Relaxed crystal structures

Mg2SnGeN4 (Pmn21), relaxed in HSE06:
{"group": "Pmn2_1", "cell": {"a": 6.52, "b": 5.849, "c": 5.317}, "sites": [["Mg", "4b", 0.249, 0.1658, 0], ["Sn", "2a", 0, 0.3464, 0.4962], ["Ge", "2a", 0, 0.6664, 0.9936], ["N", "2a", 0, 0.3646, 0.1077], ["N", "2a", 0, 0.6682, 0.6444], ["N", "4b", 0.2344, 0.8231, 0.1053]]}
